Relaxed crystal structures

Rb2KRhCl6 (P-3m1), relaxed in HSEsol:
{"group": "P-3m1", "cell": {"a": 7.026, "c": 7.535}, "sites": [["Rb", "2d", "1/3", "2/3", 0.3598], ["K", "1a", 0, 0, 0], ["Rh", "1b", 0, 0, 0.5], ["Cl", "6i", 0.1556, 0.8444, 0.6806]]}

Rb16K7MgRh8Cl48 (Cm), relaxed in HSEsol:
{"group": "Cm", "cell": {"a": 24.379, "b": 14.047, "c": 14.642, "beta": 90.49}, "sites": [["Rb", "2a", 0, 0, 0], ["Rb", "2a", 0.0008, 0, 0.4985], ["Rb", "2a", 0.1675, 0, 0.1483], ["Rb", "2a", 0.1681, 0, 0.6474], ["Rb", "2a", 0.499, 0, 0.4998], ["Rb", "2a", 0.5016, 0, 0.0002], ["Rb", "2a", 0.6669, 0, 0.1699], ["Rb", "2a", 0.6734, 0, 0.6298], ["Rb", "4b", 0.2474, 0.2485, 0.4868], ["Rb", "4b", 0.2505, 0.2531, 0.0082], ["Rb", "4b", 0.4143, 0.2624, 0.6381], ["Rb", "4b", 0.4206, 0.2431, 0.157], ["K", "2a", 0.3334, 0, 0.8223], ["K", "2a", 0.3345, 0, 0.3245], ["K", "2a", 0.8347, 0, 0.8163], ["K", "4b", 0.0821, 0.2454, 0.3242], ["K", "4b", 0.0857, 0.2549, 0.8231], ["Mg", "2a", 0.8281, 0, 0.3246], ["Rh", "2a", 0.3332, 0, 0.572], ["Rh", "2a", 0.3344, 0, 0.0749], ["Rh", "2a", 0.8322, 0, 0.5454], ["Rh", "2a", 0.8346, 0, 0.0985], ["Rh", "4b", 0.0836, 0.2495, 0.5723], ["Rh", "4b", 0.0842, 0.2503, 0.0753], ["Cl", "2a", 0.2549, 0, 0.4788], ["Cl", "2a", 0.2559, 0, 0.9832], ["Cl", "2a", 0.4111, 0, 0.6648], ["Cl", "2a", 0.4132, 0, 0.1667], ["Cl", "2a", 0.7436, 0, 0.4049], ["Cl", "2a", 0.7586, 0, 0.002], ["Cl", "2a", 0.9078, 0, 0.2038], ["Cl", "2a", 0.9161, 0, 0.6602], ["Cl", "4b", 0.0044, 0.2456, 0.4812], ["Cl", "4b", 0.0063, 0.2528, 0.982], ["Cl", "4b", 0.0436, 0.1316, 0.1635], ["Cl", "4b", 0.0444, 0.3671, 0.6626], ["Cl", "4b", 0.0453, 0.3674, 0.1674], ["Cl", "4b", 0.0466, 0.1327, 0.6661], ["Cl", "4b", 0.1206, 0.3664, 0.478], ["Cl", "4b", 0.1229, 0.1311, 0.482], ["Cl", "4b", 0.1231, 0.134, 0.9829], ["Cl", "4b", 0.1248, 0.369, 0.9879], ["Cl", "4b", 0.162, 0.2475, 0.1694], ["Cl", "4b", 0.1628, 0.2534, 0.6623], ["Cl", "4b", 0.2939, 0.118, 0.6621], ["Cl", "4b", 0.2944, 0.385, 0.6419], ["Cl", "4b", 0.2958, 0.1178, 0.1666], ["Cl", "4b", 0.2966, 0.386, 0.1959], ["Cl", "4b", 0.3663, 0.386, 0.4395], ["Cl", "4b", 0.3725, 0.1182, 0.4814], ["Cl", "4b", 0.3729, 0.1179, 0.9838], ["Cl", "4b", 0.373, 0.3859, 0.0042]]}

Rb16K7AgRh8Cl48 (P-3m1), relaxed in HSEsol:
{"group": "P-3m1", "cell": {"a": 14.049, "c": 14.824}, "sites": [["Rb", "2d", "1/3", "2/3", 0.1781], ["Rb", "2d", "1/3", "2/3", 0.6771], ["Rb", "6i", 0.1643, 0.8357, 0.8162], ["Rb", "6i", 0.1674, 0.8326, 0.329], ["K", "1a", 0, 0, 0], ["K", "3e", 0.5, 0, 0], ["K", "3f", 0.5, 0, 0.5], ["Ag", "1b", 0, 0, 0.5], ["Rh", "2c", 0, 0, 0.2628], ["Rh", "6i", 0.4999, 0.5001, 0.2511], ["Cl", "6i", 0.0762, 0.9238, 0.6421], ["Cl", "6i", 0.077, 0.923, 0.1689], ["Cl", "6i", 0.4217, 0.5783, 0.3422], ["Cl", "6i", 0.4222, 0.5778, 0.8401], ["Cl", "12j", 0.0783, 0.4218, 0.1603], ["Cl", "12j", 0.0778, 0.4217, 0.6577]]}

Rb16K7CuRh8Cl48 (Cm), relaxed in HSEsol:
{"group": "Cm", "cell": {"a": 24.387, "b": 14.053, "c": 14.779, "beta": 90.28}, "sites": [["Rb", "2a", 0, 0, 0], ["Rb", "2a", 0.0003, 0, 0.4975], ["Rb", "2a", 0.1685, 0, 0.8579], ["Rb", "2a", 0.169, 0, 0.3476], ["Rb", "2a", 0.4976, 0, 0.4913], ["Rb", "2a", 0.5076, 0, 0.0057], ["Rb", "2a", 0.6655, 0, 0.3538], ["Rb", "2a", 0.6676, 0, 0.8531], ["Rb", "4b", 0.2486, 0.2471, 0.007], ["Rb", "4b", 0.2507, 0.2463, 0.4938], ["Rb", "4b", 0.4144, 0.2546, 0.3457], ["Rb", "4b", 0.4156, 0.2475, 0.8607], ["K", "2a", 0.3397, 0, 0.6765], ["K", "2a", 0.8321, 0, 0.1772], ["K", "2a", 0.8325, 0, 0.6773], ["K", "4b", 0.0832, 0.2495, 0.1762], ["K", "4b", 0.0826, 0.2489, 0.6751], ["Cu", "2a", 0.3722, 0, 0.1624], ["Rh", "2a", 0.3314, 0, 0.4115], ["Rh", "2a", 0.3338, 0, 0.9433], ["Rh", "2a", 0.8322, 0, 0.4264], ["Rh", "2a", 0.8327, 0, 0.9286], ["Rh", "4b", 0.0818, 0.2501, 0.4245], ["Rh", "4b", 0.0832, 0.25, 0.9265], ["Cl", "2a", 0.254, 0, 0.0269], ["Cl", "2a", 0.2592, 0, 0.5135], ["Cl", "2a", 0.4028, 0, 0.3036], ["Cl", "2a", 0.4133, 0, 0.8549], ["Cl", "2a", 0.7545, 0, 0.5172], ["Cl", "2a", 0.7547, 0, 0.0191], ["Cl", "2a", 0.9103, 0, 0.3355], ["Cl", "2a", 0.9104, 0, 0.8376], ["Cl", "4b", 0.0038, 0.2473, 0.5149], ["Cl", "4b", 0.0054, 0.2532, 0.0178], ["Cl", "4b", 0.0413, 0.366, 0.3327], ["Cl", "4b", 0.0428, 0.134, 0.8356], ["Cl", "4b", 0.044, 0.1318, 0.3327], ["Cl", "4b", 0.0453, 0.3681, 0.8349], ["Cl", "4b", 0.1194, 0.3681, 0.5165], ["Cl", "4b", 0.1209, 0.1318, 0.0182], ["Cl", "4b", 0.1224, 0.1336, 0.5149], ["Cl", "4b", 0.1238, 0.3661, 0.0177], ["Cl", "4b", 0.1599, 0.2535, 0.3344], ["Cl", "4b", 0.1612, 0.2469, 0.8361], ["Cl", "4b", 0.2896, 0.1162, 0.3247], ["Cl", "4b", 0.2931, 0.3831, 0.3346], ["Cl", "4b", 0.2936, 0.3823, 0.8379], ["Cl", "4b", 0.2984, 0.1152, 0.8461], ["Cl", "4b", 0.3697, 0.112, 0.0451], ["Cl", "4b", 0.3713, 0.3826, 0.5175], ["Cl", "4b", 0.3718, 0.3825, 0.02], ["Cl", "4b", 0.3744, 0.1151, 0.5027]]}

Rb16K7CuRh8Cl48 (Cm), relaxed in PBEsol:
{"group": "Cm", "cell": {"a": 24.293, "b": 13.993, "c": 14.761, "beta": 90.3}, "sites": [["Rb", "2a", 0, 0, 0], ["Rb", "2a", 0.0002, 0, 0.4899], ["Rb", "2a", 0.1691, 0, 0.3452], ["Rb", "2a", 0.169, 0, 0.8482], ["Rb", "2a", 0.5016, 0, 0.4949], ["Rb", "2a", 0.5036, 0, 0.9944], ["Rb", "2a", 0.6614, 0, 0.3387], ["Rb", "2a", 0.671, 0, 0.854], ["Rb", "4b", 0.2529, 0.2521, 0.4877], ["Rb", "4b", 0.2549, 0.246, 0.003], ["Rb", "4b", 0.4181, 0.2539, 0.8518], ["Rb", "4b", 0.4205, 0.2531, 0.3384], ["K", "2a", 0.3365, 0, 0.6698], ["K", "2a", 0.337, 0, 0.1698], ["K", "2a", 0.829, 0, 0.6703], ["K", "4b", 0.0856, 0.2492, 0.1704], ["K", "4b", 0.0866, 0.2491, 0.6716], ["Cu", "2a", 0.7953, 0, 0.1856], ["Rh", "2a", 0.3363, 0, 0.4183], ["Rh", "2a", 0.3369, 0, 0.9208], ["Rh", "2a", 0.8349, 0, 0.4025], ["Rh", "2a", 0.8376, 0, 0.9357], ["Rh", "4b", 0.0858, 0.2499, 0.42], ["Rh", "4b", 0.0873, 0.2502, 0.9222], ["Cl", "2a", 0.2582, 0, 0.012], ["Cl", "2a", 0.2579, 0, 0.5096], ["Cl", "2a", 0.415, 0, 0.3276], ["Cl", "2a", 0.4152, 0, 0.8294], ["Cl", "2a", 0.7549, 0, 0.4914], ["Cl", "2a", 0.7663, 0, 0.0454], ["Cl", "2a", 0.9102, 0, 0.8326], ["Cl", "2a", 0.9155, 0, 0.3183], ["Cl", "4b", 0.0072, 0.2469, 0.511], ["Cl", "4b", 0.0084, 0.2534, 0.0123], ["Cl", "4b", 0.0447, 0.3669, 0.3284], ["Cl", "4b", 0.0464, 0.1327, 0.8313], ["Cl", "4b", 0.0477, 0.1306, 0.3282], ["Cl", "4b", 0.0494, 0.3693, 0.8299], ["Cl", "4b", 0.1241, 0.3693, 0.5118], ["Cl", "4b", 0.1254, 0.1307, 0.0143], ["Cl", "4b", 0.1267, 0.133, 0.5113], ["Cl", "4b", 0.1281, 0.367, 0.0146], ["Cl", "4b", 0.1642, 0.2531, 0.3282], ["Cl", "4b", 0.1661, 0.2475, 0.8316], ["Cl", "4b", 0.2942, 0.3841, 0.844], ["Cl", "4b", 0.2973, 0.1184, 0.8293], ["Cl", "4b", 0.2969, 0.1187, 0.3265], ["Cl", "4b", 0.2987, 0.3877, 0.2993], ["Cl", "4b", 0.3706, 0.3841, 0.5006], ["Cl", "4b", 0.3764, 0.1179, 0.0128], ["Cl", "4b", 0.3757, 0.1188, 0.5094], ["Cl", "4b", 0.3797, 0.3827, 0.0231]]}

Rb16K7PbRh8Cl48 (Cm), relaxed in r2SCAN:
{"group": "Cm", "cell": {"a": 24.577, "b": 14.17, "c": 15.054, "beta": 90.89}, "sites": [["Rb", "2a", 0, 0, 0], ["Rb", "2a", 0.0011, 0, 0.4995], ["Rb", "2a", 0.1666, 0, 0.1524], ["Rb", "2a", 0.1704, 0, 0.6423], ["Rb", "2a", 0.4993, 0, 0.9864], ["Rb", "2a", 0.5017, 0, 0.5049], ["Rb", "2a", 0.667, 0, 0.1472], ["Rb", "2a", 0.6702, 0, 0.6466], ["Rb", "4b", 0.2481, 0.2519, 0.0016], ["Rb", "4b", 0.2535, 0.2426, 0.5023], ["Rb", "4b", 0.419, 0.2497, 0.146], ["Rb", "4b", 0.4227, 0.2536, 0.6529], ["K", "2a", 0.3372, 0, 0.3298], ["K", "2a", 0.8339, 0, 0.8242], ["K", "2a", 0.8353, 0, 0.3253], ["K", "4b", 0.0837, 0.2529, 0.3233], ["K", "4b", 0.0854, 0.2485, 0.823], ["Pb", "2a", 0.3367, 0, 0.8237], ["Rh", "2a", 0.3324, 0, 0.0728], ["Rh", "2a", 0.3381, 0, 0.5792], ["Rh", "2a", 0.834, 0, 0.0745], ["Rh", "2a", 0.8357, 0, 0.5749], ["Rh", "4b", 0.0835, 0.2504, 0.073], ["Rh", "4b", 0.0859, 0.2495, 0.573], ["Cl", "2a", 0.2523, 0, 0.9839], ["Cl", "2a", 0.2528, 0, 0.4752], ["Cl", "2a", 0.4128, 0, 0.1606], ["Cl", "2a", 0.4364, 0, 0.7652], ["Cl", "2a", 0.7549, 0, 0.9824], ["Cl", "2a", 0.7573, 0, 0.4821], ["Cl", "2a", 0.913, 0, 0.1662], ["Cl", "2a", 0.9144, 0, 0.6685], ["Cl", "4b", 0.0051, 0.2492, 0.9793], ["Cl", "4b", 0.0066, 0.2506, 0.482], ["Cl", "4b", 0.0444, 0.1335, 0.1645], ["Cl", "4b", 0.0441, 0.3694, 0.1613], ["Cl", "4b", 0.0473, 0.1309, 0.6635], ["Cl", "4b", 0.0475, 0.3668, 0.6648], ["Cl", "4b", 0.1229, 0.1313, 0.9843], ["Cl", "4b", 0.1229, 0.3674, 0.982], ["Cl", "4b", 0.1237, 0.1326, 0.4808], ["Cl", "4b", 0.1246, 0.3678, 0.483], ["Cl", "4b", 0.162, 0.2513, 0.1664], ["Cl", "4b", 0.165, 0.2478, 0.6652], ["Cl", "4b", 0.2955, 0.3822, 0.1655], ["Cl", "4b", 0.296, 0.1171, 0.1654], ["Cl", "4b", 0.2966, 0.3817, 0.6649], ["Cl", "4b", 0.3036, 0.119, 0.6767], ["Cl", "4b", 0.3692, 0.118, 0.9785], ["Cl", "4b", 0.3725, 0.382, 0.9835], ["Cl", "4b", 0.3749, 0.3819, 0.4849], ["Cl", "4b", 0.3794, 0.1168, 0.4916]]}

Rb16K7SrRh8Cl48 (Cm), relaxed in r2SCAN:
{"group": "Cm", "cell": {"a": 24.67, "b": 14.183, "c": 14.97, "beta": 90.28}, "sites": [["Rb", "2a", 0, 0, 0], ["Rb", "2a", 0.0001, 0, 0.4889], ["Rb", "2a", 0.1666, 0, 0.6415], ["Rb", "2a", 0.1675, 0, 0.1402], ["Rb", "2a", 0.4989, 0, 0.9941], ["Rb", "2a", 0.5009, 0, 0.4909], ["Rb", "2a", 0.6643, 0, 0.6518], ["Rb", "2a", 0.6728, 0, 0.1244], ["Rb", "4b", 0.2476, 0.2497, 0.9872], ["Rb", "4b", 0.2492, 0.2497, 0.4959], ["Rb", "4b", 0.4154, 0.2589, 0.1383], ["Rb", "4b", 0.4197, 0.2437, 0.6415], ["K", "2a", 0.3323, 0, 0.3148], ["K", "2a", 0.3346, 0, 0.8176], ["K", "2a", 0.8327, 0, 0.3112], ["K", "4b", 0.0814, 0.2462, 0.8175], ["K", "4b", 0.0855, 0.2543, 0.3157], ["Sr", "2a", 0.8327, 0, 0.8193], ["Rh", "2a", 0.333, 0, 0.0658], ["Rh", "2a", 0.3337, 0, 0.5666], ["Rh", "2a", 0.8342, 0, 0.0553], ["Rh", "2a", 0.8339, 0, 0.5761], ["Rh", "4b", 0.0832, 0.2496, 0.0664], ["Rh", "4b", 0.0837, 0.2503, 0.5671], ["Cl", "2a", 0.2548, 0, 0.476], ["Cl", "2a", 0.2549, 0, 0.9726], ["Cl", "2a", 0.4108, 0, 0.1586], ["Cl", "2a", 0.4127, 0, 0.6573], ["Cl", "2a", 0.7411, 0, 0.9246], ["Cl", "2a", 0.7561, 0, 0.4851], ["Cl", "2a", 0.9123, 0, 0.6703], ["Cl", "2a", 0.9183, 0, 0.1678], ["Cl", "4b", 0.004, 0.2457, 0.9763], ["Cl", "4b", 0.0059, 0.252, 0.4737], ["Cl", "4b", 0.0433, 0.1315, 0.6558], ["Cl", "4b", 0.0438, 0.3676, 0.157], ["Cl", "4b", 0.0443, 0.3677, 0.6588], ["Cl", "4b", 0.0467, 0.1324, 0.1609], ["Cl", "4b", 0.1197, 0.3667, 0.972], ["Cl", "4b", 0.1225, 0.1312, 0.9755], ["Cl", "4b", 0.123, 0.1332, 0.4754], ["Cl", "4b", 0.124, 0.3691, 0.4787], ["Cl", "4b", 0.1614, 0.2485, 0.6607], ["Cl", "4b", 0.1625, 0.2535, 0.156], ["Cl", "4b", 0.2934, 0.1182, 0.1561], ["Cl", "4b", 0.2936, 0.3833, 0.1464], ["Cl", "4b", 0.2953, 0.118, 0.6586], ["Cl", "4b", 0.2954, 0.3816, 0.6698], ["Cl", "4b", 0.3721, 0.1179, 0.4746], ["Cl", "4b", 0.3725, 0.1184, 0.9755], ["Cl", "4b", 0.3719, 0.384, 0.4836], ["Cl", "4b", 0.3726, 0.3807, 0.9589]]}

Rb16K7InRh8Cl48 (P-3m1), relaxed in r2SCAN:
{"group": "P-3m1", "cell": {"a": 14.175, "c": 15.197}, "sites": [["Rb", "2d", "1/3", "2/3", 0.1779], ["Rb", "2d", "1/3", "2/3", 0.6778], ["Rb", "6i", 0.1663, 0.8337, 0.3221], ["Rb", "6i", 0.1673, 0.8327, 0.8237], ["K", "1a", 0, 0, 0], ["K", "3e", 0.5, 0, 0], ["K", "3f", 0.5, 0, 0.5], ["In", "1b", 0, 0, 0.5], ["Rh", "2c", 0, 0, 0.2475], ["Rh", "6i", 0.5, 0.5, 0.2499], ["Cl", "6i", 0.0784, 0.9216, 0.6621], ["Cl", "6i", 0.0786, 0.9214, 0.1573], ["Cl", "6i", 0.4218, 0.5782, 0.3408], ["Cl", "6i", 0.4216, 0.5784, 0.8411], ["Cl", "12j", 0.0783, 0.4217, 0.159], ["Cl", "12j", 0.0785, 0.4217, 0.6594]]}

Rb16K7Rh8SnCl48 (Cm), relaxed in HSEsol:
{"group": "Cm", "cell": {"a": 24.372, "b": 14.057, "c": 14.972, "beta": 90.98}, "sites": [["Rb", "2a", 0, 0, 0], ["Rb", "2a", 0.002, 0, 0.4981], ["Rb", "2a", 0.166, 0, 0.1473], ["Rb", "2a", 0.1703, 0, 0.6393], ["Rb", "2a", 0.4997, 0, 0.9876], ["Rb", "2a", 0.5044, 0, 0.5001], ["Rb", "2a", 0.668, 0, 0.1412], ["Rb", "2a", 0.6716, 0, 0.6411], ["Rb", "4b", 0.2484, 0.2499, 0.0009], ["Rb", "4b", 0.2555, 0.24, 0.5039], ["Rb", "4b", 0.4192, 0.2488, 0.1403], ["Rb", "4b", 0.4241, 0.2568, 0.646], ["K", "2a", 0.3379, 0, 0.3274], ["K", "2a", 0.8352, 0, 0.3213], ["K", "2a", 0.8348, 0, 0.8212], ["K", "4b", 0.0852, 0.2522, 0.3203], ["K", "4b", 0.0855, 0.2492, 0.8203], ["Rh", "2a", 0.3324, 0, 0.0702], ["Rh", "2a", 0.3424, 0, 0.5763], ["Rh", "2a", 0.8344, 0, 0.071], ["Rh", "2a", 0.8365, 0, 0.5713], ["Rh", "4b", 0.0838, 0.2503, 0.0702], ["Rh", "4b", 0.0868, 0.2493, 0.5702], ["Sn", "2a", 0.3374, 0, 0.8223], ["Cl", "2a", 0.2516, 0, 0.9858], ["Cl", "2a", 0.2559, 0, 0.4781], ["Cl", "2a", 0.413, 0, 0.1561], ["Cl", "2a", 0.434, 0, 0.7744], ["Cl", "2a", 0.7562, 0, 0.979], ["Cl", "2a", 0.7585, 0, 0.4795], ["Cl", "2a", 0.9127, 0, 0.1627], ["Cl", "2a", 0.9147, 0, 0.6639], ["Cl", "4b", 0.006, 0.2502, 0.9775], ["Cl", "4b", 0.0086, 0.2491, 0.4789], ["Cl", "4b", 0.0448, 0.1348, 0.1611], ["Cl", "4b", 0.0454, 0.3685, 0.1585], ["Cl", "4b", 0.0478, 0.3657, 0.6604], ["Cl", "4b", 0.0488, 0.1314, 0.6598], ["Cl", "4b", 0.1221, 0.1321, 0.9818], ["Cl", "4b", 0.1231, 0.3661, 0.9799], ["Cl", "4b", 0.1253, 0.1336, 0.4794], ["Cl", "4b", 0.1251, 0.3667, 0.4809], ["Cl", "4b", 0.1619, 0.2503, 0.1626], ["Cl", "4b", 0.1651, 0.2485, 0.6625], ["Cl", "4b", 0.296, 0.3831, 0.161], ["Cl", "4b", 0.2973, 0.1163, 0.1631], ["Cl", "4b", 0.2979, 0.3829, 0.6609], ["Cl", "4b", 0.3106, 0.1177, 0.6752], ["Cl", "4b", 0.368, 0.1163, 0.9751], ["Cl", "4b", 0.3728, 0.383, 0.9811], ["Cl", "4b", 0.3751, 0.3831, 0.4816], ["Cl", "4b", 0.382, 0.1162, 0.4875]]}

Rb16K7CrRh8Cl48 (P1), relaxed in HSEsol:
{"group": "P1", "cell": {"a": 14.077, "b": 14.034, "c": 14.69, "alpha": 90.33, "beta": 89.64, "gamma": 119.79}, "sites": [["Rb", "1a", 0.1667, 0.3333, 0.1799], ["Rb", "1a", 0.3135, 0.1615, 0.3183], ["Rb", "1a", 0.1628, 0.333, 0.6796], ["Rb", "1a", 0.345, 0.1766, 0.8386], ["Rb", "1a", 0.1636, 0.8336, 0.1706], ["Rb", "1a", 0.3288, 0.6688, 0.3263], ["Rb", "1a", 0.16, 0.8356, 0.6881], ["Rb", "1a", 0.3253, 0.6653, 0.828], ["Rb", "1a", 0.6645, 0.3326, 0.1811], ["Rb", "1a", 0.8388, 0.1624, 0.3195], ["Rb", "1a", 0.6645, 0.3362, 0.6794], ["Rb", "1a", 0.8208, 0.1692, 0.8357], ["Rb", "1a", 0.658, 0.8292, 0.1687], ["Rb", "1a", 0.8358, 0.6812, 0.3108], ["Rb", "1a", 0.6609, 0.8324, 0.686], ["Rb", "1a", 0.8227, 0.664, 0.8437], ["Cr", "1a", -0.0092, -0.0106, 0.0046], ["K", "1a", -0.0043, 0.0031, 0.4986], ["K", "1a", -0.0021, 0.4975, 0.004], ["K", "1a", -0.0062, 0.5034, 0.5025], ["K", "1a", 0.4967, 0.0021, 0.005], ["K", "1a", 0.4947, -0.0005, 0.5025], ["K", "1a", 0.4906, 0.4981, 0.0043], ["K", "1a", 0.5015, 0.5034, 0.5025], ["Rh", "1a", 0.0008, 0.0008, 0.2315], ["Rh", "1a", -0.0119, -0.0028, 0.7802], ["Rh", "1a", -0.0023, 0.5006, 0.2521], ["Rh", "1a", -0.0059, 0.4996, 0.7546], ["Rh", "1a", 0.4985, 0.0005, 0.2526], ["Rh", "1a", 0.493, 0.0006, 0.7549], ["Rh", "1a", 0.4984, 0.5026, 0.2523], ["Rh", "1a", 0.4935, 0.4991, 0.7546], ["Cl", "1a", 0.0796, 0.4284, 0.3448], ["Cl", "1a", 0.4236, 0.0828, 0.1627], ["Cl", "1a", 0.0778, 0.1674, 0.3453], ["Cl", "1a", 0.4193, 0.3446, 0.162], ["Cl", "1a", 0.3443, 0.4253, 0.3457], ["Cl", "1a", 0.1556, 0.0723, 0.1353], ["Cl", "1a", 0.0707, 0.4172, 0.8428], ["Cl", "1a", 0.4176, 0.0811, 0.6636], ["Cl", "1a", 0.0519, 0.1371, 0.892], ["Cl", "1a", 0.4212, 0.3437, 0.6617], ["Cl", "1a", 0.3353, 0.4158, 0.8444], ["Cl", "1a", 0.1492, 0.0795, 0.6951], ["Cl", "1a", 0.0722, 0.922, 0.3309], ["Cl", "1a", 0.417, 0.579, 0.1625], ["Cl", "1a", 0.0705, 0.6585, 0.3415], ["Cl", "1a", 0.4183, 0.8443, 0.1599], ["Cl", "1a", 0.3409, 0.9243, 0.3424], ["Cl", "1a", 0.1543, 0.5812, 0.1604], ["Cl", "1a", 0.0553, 0.9167, 0.8823], ["Cl", "1a", 0.4142, 0.575, 0.6628], ["Cl", "1a", 0.0748, 0.6555, 0.8473], ["Cl", "1a", 0.4118, 0.8438, 0.664], ["Cl", "1a", 0.3375, 0.9276, 0.8479], ["Cl", "1a", 0.1494, 0.5765, 0.662], ["Cl", "1a", 0.5793, 0.4268, 0.3422], ["Cl", "1a", 0.9258, 0.0667, 0.1191], ["Cl", "1a", 0.5784, 0.1558, 0.3452], ["Cl", "1a", 0.925, 0.3423, 0.1616], ["Cl", "1a", 0.8416, 0.4196, 0.3433], ["Cl", "1a", 0.6554, 0.0761, 0.1611], ["Cl", "1a", 0.5742, 0.4236, 0.8462], ["Cl", "1a", 0.9222, 0.0802, 0.6831], ["Cl", "1a", 0.5749, 0.1583, 0.8457], ["Cl", "1a", 0.9137, 0.3439, 0.6621], ["Cl", "1a", 0.8387, 0.4229, 0.8474], ["Cl", "1a", 0.6493, 0.0742, 0.6635], ["Cl", "1a", 0.5733, 0.9187, 0.343], ["Cl", "1a", 0.9156, 0.5733, 0.1592], ["Cl", "1a", 0.5775, 0.6601, 0.3425], ["Cl", "1a", 0.9172, 0.8283, 0.0894], ["Cl", "1a", 0.8425, 0.9233, 0.3224], ["Cl", "1a", 0.6521, 0.5798, 0.1572], ["Cl", "1a", 0.5679, 0.9195, 0.846], ["Cl", "1a", 0.9175, 0.5819, 0.667], ["Cl", "1a", 0.5651, 0.6544, 0.8476], ["Cl", "1a", 0.9225, 0.8511, 0.6794], ["Cl", "1a", 0.8256, 0.9144, 0.8631], ["Cl", "1a", 0.6523, 0.5825, 0.6664]]}

Rb16K7CrRh8Cl48 (P1), relaxed in r2SCAN:
{"group": "P1", "cell": {"a": 14.175, "b": 14.14, "c": 14.748, "alpha": 90.41, "beta": 89.58, "gamma": 119.83}, "sites": [["Rb", "1a", 0.1667, 0.3333, 0.1799], ["Rb", "1a", 0.3171, 0.1644, 0.3243], ["Rb", "1a", 0.1637, 0.3348, 0.6785], ["Rb", "1a", 0.3409, 0.1757, 0.8455], ["Rb", "1a", 0.1657, 0.8352, 0.1696], ["Rb", "1a", 0.3306, 0.6704, 0.3323], ["Rb", "1a", 0.161, 0.8367, 0.6882], ["Rb", "1a", 0.3266, 0.6673, 0.8338], ["Rb", "1a", 0.666, 0.3346, 0.1794], ["Rb", "1a", 0.8395, 0.1647, 0.3251], ["Rb", "1a", 0.6644, 0.3368, 0.6803], ["Rb", "1a", 0.8225, 0.1704, 0.8423], ["Rb", "1a", 0.6612, 0.8315, 0.1674], ["Rb", "1a", 0.8361, 0.6803, 0.317], ["Rb", "1a", 0.6628, 0.8343, 0.6861], ["Rb", "1a", 0.8243, 0.6663, 0.8513], ["Cr", "1a", -0.0064, -0.007, 0.0062], ["K", "1a", -0.0027, 0.0041, 0.5021], ["K", "1a", -0.0003, 0.4988, 0.0065], ["K", "1a", -0.0057, 0.5055, 0.5055], ["K", "1a", 0.4976, 0.0029, 0.0077], ["K", "1a", 0.4965, 0.0021, 0.5055], ["K", "1a", 0.4909, 0.4994, 0.0069], ["K", "1a", 0.503, 0.505, 0.5055], ["Rh", "1a", 0.0024, 0.0029, 0.2333], ["Rh", "1a", -0.0099, -0.0002, 0.7818], ["Rh", "1a", -0.0009, 0.5029, 0.2545], ["Rh", "1a", -0.005, 0.5014, 0.7575], ["Rh", "1a", 0.5001, 0.0024, 0.2552], ["Rh", "1a", 0.494, 0.0021, 0.7581], ["Rh", "1a", 0.4998, 0.5041, 0.2547], ["Rh", "1a", 0.4944, 0.5007, 0.7577], ["Cl", "1a", 0.0789, 0.4278, 0.3483], ["Cl", "1a", 0.4233, 0.0842, 0.1645], ["Cl", "1a", 0.0805, 0.1708, 0.3502], ["Cl", "1a", 0.4192, 0.3445, 0.1636], ["Cl", "1a", 0.3442, 0.427, 0.3491], ["Cl", "1a", 0.1588, 0.0761, 0.1364], ["Cl", "1a", 0.0732, 0.4188, 0.8459], ["Cl", "1a", 0.4166, 0.0823, 0.6666], ["Cl", "1a", 0.0572, 0.1424, 0.8945], ["Cl", "1a", 0.4201, 0.3436, 0.6641], ["Cl", "1a", 0.3342, 0.4177, 0.8479], ["Cl", "1a", 0.1511, 0.0815, 0.6938], ["Cl", "1a", 0.0743, 0.923, 0.3328], ["Cl", "1a", 0.4181, 0.5818, 0.1646], ["Cl", "1a", 0.075, 0.6624, 0.345], ["Cl", "1a", 0.4195, 0.8442, 0.1622], ["Cl", "1a", 0.3411, 0.9252, 0.346], ["Cl", "1a", 0.1576, 0.5817, 0.1625], ["Cl", "1a", 0.0604, 0.9207, 0.8847], ["Cl", "1a", 0.4157, 0.5784, 0.6649], ["Cl", "1a", 0.0754, 0.6589, 0.8514], ["Cl", "1a", 0.4135, 0.8441, 0.6658], ["Cl", "1a", 0.3365, 0.9264, 0.8518], ["Cl", "1a", 0.1518, 0.5802, 0.6642], ["Cl", "1a", 0.5805, 0.4268, 0.3453], ["Cl", "1a", 0.9269, 0.0705, 0.1203], ["Cl", "1a", 0.5802, 0.1598, 0.3481], ["Cl", "1a", 0.9231, 0.3427, 0.1635], ["Cl", "1a", 0.8409, 0.4241, 0.3462], ["Cl", "1a", 0.6585, 0.0791, 0.1624], ["Cl", "1a", 0.5745, 0.4233, 0.85], ["Cl", "1a", 0.922, 0.0824, 0.6845], ["Cl", "1a", 0.5752, 0.161, 0.8501], ["Cl", "1a", 0.9147, 0.3442, 0.6641], ["Cl", "1a", 0.838, 0.423, 0.8513], ["Cl", "1a", 0.6521, 0.0782, 0.6662], ["Cl", "1a", 0.5768, 0.9212, 0.3463], ["Cl", "1a", 0.919, 0.5789, 0.1603], ["Cl", "1a", 0.5803, 0.6632, 0.3458], ["Cl", "1a", 0.9174, 0.8304, 0.0891], ["Cl", "1a", 0.8432, 0.9245, 0.3251], ["Cl", "1a", 0.655, 0.5814, 0.1585], ["Cl", "1a", 0.5708, 0.921, 0.8494], ["Cl", "1a", 0.9167, 0.5836, 0.6697], ["Cl", "1a", 0.5681, 0.6578, 0.8514], ["Cl", "1a", 0.9218, 0.8506, 0.6818], ["Cl", "1a", 0.8274, 0.9178, 0.8676], ["Cl", "1a", 0.6551, 0.5836, 0.669]]}
